Relaxed structures from a DFT study of interstitial C at the asymmetric 48.9° grain boundary (1 -4 0)/(-10 -2 7) (Σ51) in bcc Mo

They can include metastable forms and reference structures, such as a clean host or a free molecule. Learned potentials proposed many of the starting structures, and made any amorphous part.

The boundary with its guest (C2Mo255), relaxed in r2SCAN:
257
Lattice="9.4523 0 -0.004 0 12.991 0.0081 -4.4636 -2.6884 33.0198" pbc="T T T"
Mo 0.785 4.016 0.179
Mo 3.937 4.016 0.175
Mo 7.085 4.015 0.178
Mo 2.366 12.033 0.578
Mo 5.513 12.031 0.584
Mo 8.665 12.033 0.574
Mo 0.788 7.071 0.949
Mo 3.94 7.069 0.966
Mo 7.086 7.065 0.976
Mo 2.364 2.103 1.319
Mo 5.513 2.101 1.329
Mo 8.662 2.104 1.326
Mo 0.789 10.122 1.723
Mo 3.94 10.122 1.731
Mo 7.086 10.121 1.742
Mo 2.361 5.161 2.076
Mo 5.511 5.156 2.102
Mo 8.659 5.159 2.111
Mo 0.789 0.186 2.482
Mo 3.944 0.181 2.489
Mo 7.091 0.192 2.476
Mo 2.369 8.212 2.882
Mo 5.514 8.207 2.901
Mo 8.662 8.212 2.881
Mo 0.78 3.254 3.223
Mo 3.937 3.255 3.228
Mo 7.084 3.264 3.224
Mo 2.373 11.266 3.641
Mo 8.662 11.267 3.621
Mo 5.517 11.26 3.666
Mo 0.778 6.318 3.987
Mo 3.942 6.31 4.031
Mo 7.078 6.302 4.063
Mo 2.36 1.334 4.356
Mo 5.515 1.333 4.372
Mo 8.666 1.334 4.361
Mo 0.787 9.372 4.756
Mo 3.942 9.376 4.799
Mo 7.07 9.357 4.811
Mo 2.355 4.411 5.066
Mo 5.505 4.422 5.172
Mo 8.639 4.414 5.166
Mo 0.811 12.409 5.536
Mo 7.086 12.424 5.519
Mo 3.974 12.398 5.592
Mo 2.371 7.452 5.93
Mo 8.628 7.457 5.938
Mo 5.522 7.415 6.001
Mo 3.954 2.45 6.215
Mo 7.059 2.49 6.197
Mo 0.689 2.506 6.261
Mo -0.786 10.524 6.596
Mo 2.376 10.545 6.729
Mo 5.507 10.528 6.781
Mo 0.814 5.609 6.951
Mo 3.942 5.576 7.125
Mo 2.425 0.586 7.328
Mo 7.14 5.485 7.26
Mo -0.705 0.544 7.37
Mo 5.525 0.62 7.509
Mo 0.798 8.603 7.699
Mo 2.341 3.563 7.832
Mo 3.912 8.57 7.777
Mo 6.932 8.591 7.885
Mo 5.336 3.617 8.129
Mo 7.185 11.876 8.524
Mo 7.688 2.5 8.756
Mo 0.902 11.798 8.778
Mo -0.68 6.875 8.979
Mo 3.967 11.768 8.952
Mo 0.14 4.387 9.195
Mo 0.885 1.779 9.315
Mo -0.811 9.804 9.326
Mo 2.426 6.78 9.361
C 2.364 0.102 9.463
Mo 3.735 1.643 9.67
Mo 2.117 9.57 9.673
Mo 5.15 6.423 9.901
Mo 3.098 4.27 9.99
Mo 4.682 9.024 10.191
Mo 6.131 0.965 10.382
Mo 5.713 3.742 10.597
Mo 6.494 11.149 10.78
Mo 7.152 8.515 10.93
Mo -0.752 0.508 11.022
Mo 7.653 5.857 10.983
Mo -1.176 3.224 11.143
Mo 0.399 8.185 11.396
Mo -0.127 10.927 11.424
Mo 0.883 5.592 11.525
Mo 2.003 0.167 11.575
Mo 1.455 2.873 11.676
Mo 3.03 7.83 12
Mo 2.538 10.543 11.95
Mo 3.549 5.249 12.212
Mo 4.57 -0.166 12.321
Mo 4.064 2.474 12.3
Mo 5.093 10.115 12.628
Mo 5.609 7.431 12.706
Mo 6.164 4.799 12.886
Mo 6.689 2.062 12.95
Mo 7.199 -0.561 13.053
Mo -1.713 9.73 13.26
Mo -1.175 7.073 13.366
Mo -0.114 1.671 13.543
Mo -0.647 4.384 13.478
Mo 0.386 -0.945 13.689
Mo 0.929 9.351 13.843
Mo 1.437 6.698 13.962
Mo 1.962 4.014 14.085
Mo 2.486 1.322 14.177
Mo 3.005 11.675 14.319
Mo 3.526 8.985 14.483
Mo 4.052 6.325 14.617
Mo 4.577 3.625 14.723
Mo 5.103 0.949 14.832
Mo 5.631 11.284 14.979
Mo 6.16 8.601 15.135
Mo 6.688 5.928 15.251
Mo 7.217 3.23 15.355
Mo -1.707 0.565 15.479
Mo -1.183 10.892 15.628
Mo -0.66 8.222 15.766
Mo -0.131 5.546 15.879
Mo 0.397 2.856 15.989
Mo 0.919 0.187 16.116
Mo 1.437 10.516 16.263
Mo 1.956 7.845 16.397
Mo 2.487 5.162 16.51
Mo 3.019 2.478 16.623
Mo 3.538 -0.193 16.757
Mo 4.056 10.136 16.904
Mo 4.578 7.467 17.031
Mo 5.105 4.777 17.141
Mo 5.635 2.101 17.254
Mo 6.158 -0.568 17.392
Mo 6.682 9.758 17.54
Mo -2.242 7.093 17.665
Mo -1.714 4.395 17.768
Mo -1.185 1.722 17.885
Mo -0.657 -0.961 18.041
Mo -0.128 9.375 18.188
Mo 0.397 6.698 18.297
Mo 0.923 3.998 18.403
Mo 1.449 1.338 18.536
Mo 1.97 -1.352 18.7
Mo 2.489 9.001 18.842
Mo 3.013 6.309 18.935
Mo 3.538 3.626 19.057
Mo 4.046 0.972 19.176
Mo 4.588 11.268 19.331
Mo 5.622 5.939 19.542
Mo 5.089 8.652 19.477
Mo 6.15 3.25 19.654
Mo 6.688 0.593 19.76
Mo -2.224 10.884 19.967
Mo -1.189 5.524 20.133
Mo -1.714 8.261 20.07
Mo -0.634 2.892 20.314
Mo -0.118 0.208 20.392
Mo 0.911 7.849 20.72
Mo 0.404 10.489 20.699
Mo 1.426 5.074 20.807
Mo 1.945 2.493 21.02
Mo 2.436 -0.22 21.07
Mo 3.52 7.45 21.344
Mo 2.972 10.157 21.444
Mo 4.092 4.731 21.495
Mo 5.101 -0.604 21.595
Mo 4.575 2.139 21.623
Mo 6.151 7.099 21.877
Mo -2.678 4.466 22.037
Mo 5.727 9.815 21.997
Mo -2.177 1.808 22.09
Mo -1.519 -0.826 22.239
Mo -0.738 6.581 22.423
Mo -1.156 9.358 22.638
Mo 0.293 1.299 22.828
Mo 1.877 6.053 23.029
Mo -0.175 3.9 23.118
Mo 2.858 0.753 23.346
Mo 1.24 8.68 23.35
C 2.625 10.201 23.561
Mo 5.786 0.519 23.693
Mo 2.549 3.543 23.659
Mo 4.09 8.544 23.705
Mo 4.835 5.936 23.825
Mo 5.654 3.448 24.04
Mo 1.007 -1.444 24.067
Mo 4.073 -1.475 24.242
Mo -2.714 7.823 24.263
Mo -2.211 -1.553 24.496
Mo -0.361 6.706 24.89
Mo -1.957 1.732 25.135
Mo 1.063 1.753 25.242
Mo 2.634 6.76 25.187
Mo 4.177 1.72 25.32
Mo -0.551 9.703 25.51
Mo 5.68 9.779 25.65
Mo 2.55 9.738 25.692
Mo -2.166 4.838 25.76
Mo 1.032 4.747 25.894
Mo 4.161 4.714 26.069
Mo -0.532 -0.205 26.239
Mo 2.599 -0.222 26.29
Mo 5.761 -0.201 26.424
Mo -2.084 7.833 26.822
Mo 4.286 7.818 26.759
Mo 1.021 7.873 26.804
Mo -0.547 2.908 27.019
Mo -3.653 2.866 27.081
Mo 2.604 2.871 27.09
Mo 1.001 -2.075 27.428
Mo -2.111 -2.101 27.501
Mo 4.164 -2.086 27.484
Mo -0.531 5.902 27.847
Mo -3.664 5.91 27.853
Mo 2.62 5.912 27.953
Mo 1.032 0.947 28.22
Mo -2.095 0.966 28.209
Mo 4.188 0.951 28.264
Mo -0.541 8.99 28.648
Mo -3.691 8.989 28.659
Mo 2.615 8.989 28.664
Mo -2.103 4.021 28.957
Mo 1.033 4.013 28.988
Mo 4.196 4.005 29.033
Mo -3.687 -0.944 29.399
Mo -0.542 -0.937 29.353
Mo 2.602 -0.943 29.379
Mo -2.109 7.059 29.796
Mo 1.038 7.068 29.791
Mo 4.195 7.069 29.796
Mo -3.687 2.111 30.139
Mo -0.539 2.116 30.119
Mo 2.605 2.111 30.138
Mo -2.117 10.132 30.543
Mo 1.031 10.142 30.531
Mo 4.186 10.137 30.537
Mo -3.684 5.165 30.908
Mo -0.536 5.167 30.918
Mo 2.614 5.162 30.943
Mo -2.111 0.202 31.278
Mo 1.035 0.201 31.288
Mo 4.186 0.201 31.297
Mo -3.687 8.219 31.694
Mo -0.538 8.222 31.691
Mo 2.611 8.22 31.7
Mo -2.112 3.258 32.043
Mo 1.035 3.254 32.054
Mo 4.187 3.253 32.071
Mo -3.69 -1.71 32.446
Mo -0.539 -1.708 32.435
Mo 2.609 -1.71 32.442
Mo -2.11 6.308 32.841
Mo 1.038 6.308 32.844
Mo 4.19 6.307 32.841
